Relaxed structures: F-43m CuBr(110) on Fm-3m ZrO2(110)

3 cells of CuBr(110) on 4 of ZrO2(110), with [1-1-2] along [1-10]; the film is strained by +4.3% and +4.3% in the plane and −4.8% along its normal. The learned potential PET-MAD placed the film on the substrate, for up to three pairs of terminations. DFT then relaxed up to 6 Å on each side of the interface, with the rest of the substrate held and the rest of the film rigid, and the same atoms of each slab alone.

The interface (36 Br, 36 Cu, 88 O and 44 Zr atoms), relaxed in r2SCAN+rVV10:
204
Lattice="7.1852 0 0 0 10.1614 0 0 0 56" pbc="T T F"
O 1.797 1.227 7.559
O 5.389 1.227 7.559
O 1.796 3.863 7.559
O 5.388 3.863 7.559
O 1.797 6.308 7.559
O 5.389 6.308 7.559
O 1.796 8.944 7.559
O 5.388 8.944 7.559
Zr 0.001 5.079 7.823
Zr 3.593 5.079 7.823
Zr 0.001 10.16 7.823
Zr 3.593 10.16 7.823
Zr 1.798 2.539 9.213
Zr 5.391 2.539 9.213
Zr 1.798 7.62 9.213
Zr 5.391 7.62 9.213
O 0.001 1.272 9.396
O 3.593 1.272 9.396
O 0.002 3.796 9.395
O 3.594 3.796 9.395
O 0.001 6.353 9.396
O 3.593 6.353 9.396
O 0.002 8.877 9.395
O 3.594 8.877 9.395
O 1.797 1.271 11.19
O 5.39 1.271 11.19
O 1.797 3.819 11.19
O 5.389 3.819 11.19
O 1.797 6.352 11.19
O 5.39 6.352 11.19
O 1.797 8.9 11.19
O 5.389 8.9 11.19
Zr 0 0 11.263
Zr 3.592 0 11.263
Zr 0 5.081 11.263
Zr 3.592 5.081 11.263
O 0 1.27 12.978
O 3.593 1.27 12.978
Zr 1.796 2.54 12.978
Zr 5.389 2.54 12.978
O 0 3.811 12.978
O 3.593 3.811 12.978
O 0 6.351 12.978
O 3.593 6.351 12.978
Zr 1.796 7.621 12.978
Zr 5.389 7.621 12.978
O 0 8.891 12.978
O 3.593 8.891 12.978
Zr 0 0 14.774
Zr 3.593 0 14.774
O 1.796 1.27 14.774
O 5.389 1.27 14.774
O 1.796 3.811 14.774
O 5.389 3.811 14.774
Zr 0 5.081 14.774
Zr 3.593 5.081 14.774
O 1.796 6.351 14.774
O 5.389 6.351 14.774
O 1.796 8.891 14.774
O 5.389 8.891 14.774
O 0 1.27 16.571
O 3.593 1.27 16.571
Zr 1.796 2.54 16.571
Zr 5.389 2.54 16.571
O 0 3.811 16.571
O 3.593 3.811 16.571
O 0 6.351 16.571
O 3.593 6.351 16.571
Zr 1.796 7.621 16.571
Zr 5.389 7.621 16.571
O 0 8.891 16.571
O 3.593 8.891 16.571
Zr 0 0 18.367
Zr 3.593 0 18.367
O 1.796 1.27 18.367
O 5.389 1.27 18.367
O 1.796 3.811 18.367
O 5.389 3.811 18.367
Zr 0 5.081 18.367
Zr 3.593 5.081 18.367
O 1.796 6.351 18.367
O 5.389 6.351 18.367
O 1.796 8.891 18.367
O 5.389 8.891 18.367
O 0 1.27 20.163
O 3.593 1.27 20.163
Zr 1.796 2.54 20.163
Zr 5.389 2.54 20.163
O 0 3.811 20.163
O 3.593 3.811 20.163
O 0 6.351 20.163
O 3.593 6.351 20.163
Zr 1.796 7.621 20.163
Zr 5.389 7.621 20.163
O 0 8.891 20.163
O 3.593 8.891 20.163
Zr 3.582 0.015 21.901
Zr 0 0.055 21.922
O 1.789 4.029 21.937
O 5.404 4.03 21.936
Zr -0.001 5.102 21.902
Zr 3.593 5.107 21.924
O 1.781 9.118 21.904
O 1.76 1.48 22.001
O 5.393 1.489 21.968
O 1.857 6.575 21.997
O 5.362 6.563 21.983
O 5.399 9.099 21.993
O 3.613 1.119 23.722
O 3.612 3.644 23.709
O 0.044 6.182 23.716
O 3.533 8.737 23.723
O 7.079 1.099 23.827
O 7.17 3.626 23.773
O 0.074 8.727 23.793
Zr 1.797 2.505 23.9
Zr 5.365 2.502 23.905
O 3.613 6.212 23.851
Zr 1.799 7.565 23.92
Zr 5.408 7.636 23.855
O 1.871 3.966 25.425
Zr 0.003 5.006 25.38
Zr 3.599 5.008 25.436
O 5.359 9.103 25.377
Zr 3.571 10.141 25.361
O 1.786 1.28 25.541
O 5.367 3.978 25.543
Zr 0.109 10.062 25.457
O 5.587 6.488 25.595
O 1.831 8.963 25.646
O 5.154 1.428 25.735
O 1.698 6.41 25.698
Cu 6.003 7.329 27.288
Cu 5.109 2.148 27.474
Cu 1.248 6.718 27.508
Br 0.488 3.281 27.936
Br 3.811 5.945 28.074
Br 6.444 9.608 28.083
Cu 6.019 4.939 28.582
Br 2.751 9.997 29.272
Br 4.632 2.865 29.63
Br 0.307 6.671 29.629
Cu 1.948 2.103 29.707
Cu 0.66 10.103 30.269
Cu 6.607 2.226 31.133
Br 4.037 6.806 31.433
Cu 2.556 8.738 31.414
Cu 1.777 6.203 31.528
Br 1.401 3.519 31.576
Br 6.025 10.117 31.68
Br 2.711 0.009 33.364
Cu 2.81 2.481 33.361
Br 5.106 3.396 33.364
Cu 5.205 5.868 33.361
Br 0.315 6.784 33.364
Cu 0.415 9.255 33.361
Br 6.303 0.009 35.257
Cu 6.403 2.481 35.254
Br 1.513 3.396 35.257
Cu 1.613 5.868 35.254
Br 3.908 6.784 35.257
Cu 4.008 9.255 35.254
Cu 2.81 2.481 37.147
Cu 5.205 5.868 37.147
Cu 0.415 9.255 37.147
Br 2.711 0.009 37.15
Br 5.106 3.396 37.15
Br 0.315 6.784 37.15
Br 6.303 0.009 39.043
Cu 6.403 2.481 39.04
Br 1.513 3.396 39.043
Cu 1.613 5.868 39.04
Br 3.908 6.784 39.043
Cu 4.008 9.255 39.04
Br 2.711 0.009 40.936
Cu 2.81 2.481 40.933
Br 5.106 3.396 40.936
Cu 5.205 5.868 40.933
Br 0.315 6.784 40.936
Cu 0.415 9.255 40.933
Br 6.303 0.009 42.83
Cu 6.403 2.481 42.826
Br 1.513 3.396 42.83
Cu 1.613 5.868 42.826
Br 3.908 6.784 42.83
Cu 4.008 9.255 42.826
Br 2.604 0.101 44.598
Br 4.999 3.488 44.598
Br 0.209 6.875 44.598
Cu 2.687 2.505 44.977
Cu 5.082 5.893 44.977
Cu 0.292 9.28 44.977
Cu 3.95 0.031 46.641
Br 6.284 0.503 46.569
Cu 6.345 3.418 46.641
Br 1.493 3.89 46.569
Cu 1.555 6.806 46.641
Br 3.888 7.277 46.569
Cu 3.002 2.252 47.529
Cu 5.398 5.64 47.529
Cu 0.607 9.027 47.529
Br 2.453 0.135 48.498
Br 4.848 3.522 48.498
Br 0.058 6.909 48.498

The strained slab of F-43m CuBr(110) alone (36 Br and 36 Cu atoms), relaxed in r2SCAN+rVV10:
72
Lattice="7.1852 0 0 0 10.1614 0 0 0 34.56" pbc="T T F"
Br 6.126 0.156 6.879
Br 1.336 3.545 6.88
Br 3.731 6.931 6.879
Cu 6.676 2.275 7.849
Cu 1.885 5.663 7.847
Cu 4.28 9.05 7.847
Cu 0.444 0.055 8.734
Cu 2.839 3.442 8.734
Cu 5.234 6.829 8.734
Br 2.775 0.521 8.811
Br 5.17 3.909 8.812
Br 0.38 7.296 8.811
Cu 6.361 2.52 10.402
Cu 1.57 5.907 10.402
Cu 3.966 9.294 10.402
Br 6.278 0.118 10.777
Br 1.488 3.505 10.776
Br 3.883 6.893 10.777
Br 2.789 0.023 12.547
Cu 2.888 2.494 12.544
Br 5.184 3.41 12.547
Cu 5.283 5.881 12.544
Br 0.394 6.797 12.547
Cu 0.493 9.269 12.544
Br 6.381 0.023 14.44
Cu 6.481 2.494 14.437
Br 1.591 3.41 14.44
Cu 1.691 5.881 14.437
Br 3.986 6.797 14.44
Cu 4.086 9.269 14.437
Br 2.789 0.023 16.333
Cu 2.888 2.494 16.33
Br 5.184 3.41 16.333
Cu 5.283 5.881 16.33
Br 0.394 6.797 16.333
Cu 0.493 9.269 16.33
Br 6.381 0.023 18.226
Cu 6.481 2.494 18.223
Br 1.591 3.41 18.226
Cu 1.691 5.881 18.223
Br 3.986 6.797 18.226
Cu 4.086 9.269 18.223
Br 2.789 0.023 20.119
Cu 2.888 2.494 20.116
Br 5.184 3.41 20.119
Cu 5.283 5.881 20.116
Br 0.394 6.797 20.119
Cu 0.493 9.269 20.116
Br 6.381 0.023 22.012
Cu 6.481 2.494 22.009
Br 1.591 3.41 22.012
Cu 1.691 5.881 22.009
Br 3.986 6.797 22.012
Cu 4.086 9.269 22.009
Br 2.682 0.114 23.781
Br 5.077 3.502 23.781
Br 0.287 6.889 23.781
Cu 2.765 2.519 24.159
Cu 5.16 5.906 24.159
Cu 0.37 9.293 24.159
Cu 4.029 0.045 25.824
Br 6.362 0.516 25.752
Cu 6.423 3.432 25.824
Br 1.571 3.903 25.752
Cu 1.633 6.819 25.824
Br 3.966 7.29 25.752
Cu 3.081 2.266 26.712
Cu 5.476 5.653 26.712
Cu 0.685 9.04 26.712
Br 2.531 0.149 27.681
Br 4.926 3.536 27.681
Br 0.136 6.923 27.681
